Relaxed point defects in Cu2CdGeTe3Se (Cm)

Each is one defect in a periodic cell, named by the atoms that it adds and removes. Nearby atoms may have rearranged, and its site needn't be the most stable one. Unless it was free, the lattice is the bulk crystal's, which may come from another functional.

One Se vacancy (Cd8Cu16Ge8Se7Te24), relaxed in r2SCAN+rVV10:
63
Lattice="-8.5519 -8.5692 -0.0044 8.5519 -8.5692 0.0044 -25.5432 0 11.6695" pbc="T T T"
Cu 0.008 -10.57 0.011
Cu 0.008 -6.569 0.011
Cu -4.183 -10.774 0.099
Cu 4.303 -10.77 0.103
Cu -4.183 -6.365 0.099
Cu 4.303 -6.368 0.103
Se -4.36 -12.852 1.297
Te 0.154 -12.789 1.298
Se -0.104 -8.569 1.324
Te 4.747 -8.569 1.326
Se -4.36 -4.286 1.297
Te 0.154 -4.35 1.298
Te -4.236 -8.569 1.371
Cd -7.068 -8.569 2.645
Cd 2.245 -8.569 2.721
Ge -6.257 -12.833 2.817
Ge -10.025 -8.569 2.755
Ge -2.037 -8.569 2.836
Ge -6.257 -4.306 2.817
Cd -2.206 -12.919 2.895
Cd -2.206 -4.219 2.895
Te -14.913 -10.823 4.425
Te -6.39 -10.759 4.399
Te -6.39 -6.38 4.399
Te -14.913 -6.316 4.425
Te -10.64 -15.107 4.478
Te -10.617 -10.517 4.479
Te -10.617 -6.621 4.479
Te -10.64 -2.031 4.478
Cu -12.814 -15.122 5.811
Cu -17.047 -10.841 5.832
Cu -8.494 -10.837 5.844
Cu -12.798 -10.583 5.816
Cu -12.798 -6.556 5.816
Cu -17.047 -6.298 5.832
Cu -8.494 -6.302 5.844
Cu -12.814 -2.016 5.811
Te -12.594 -12.85 7.022
Te -16.846 -8.569 7.028
Te -12.594 -4.288 7.022
Se -17.12 -12.855 7.143
Se -21.44 -8.569 7.125
Se -12.878 -8.569 7.116
Te -8.269 -8.569 7.064
Se -17.12 -4.284 7.143
Ge -19.052 -12.871 8.626
Cd -19.202 -8.569 8.58
Ge -14.773 -8.569 8.629
Cd -10.648 -8.569 8.593
Ge -19.052 -4.268 8.626
Cd -14.916 -12.882 8.659
Ge -23.313 -8.569 8.683
Cd -14.916 -4.257 8.659
Te -23.272 -15.12 10.296
Te -27.655 -10.802 10.287
Te -19.166 -10.824 10.265
Te -27.655 -6.336 10.287
Te -19.166 -6.314 10.265
Te -23.272 -2.018 10.296
Te -23.357 -10.584 10.353
Te -23.357 -6.555 10.353
Cu -25.465 -14.597 11.265
Cu -25.465 -2.541 11.265
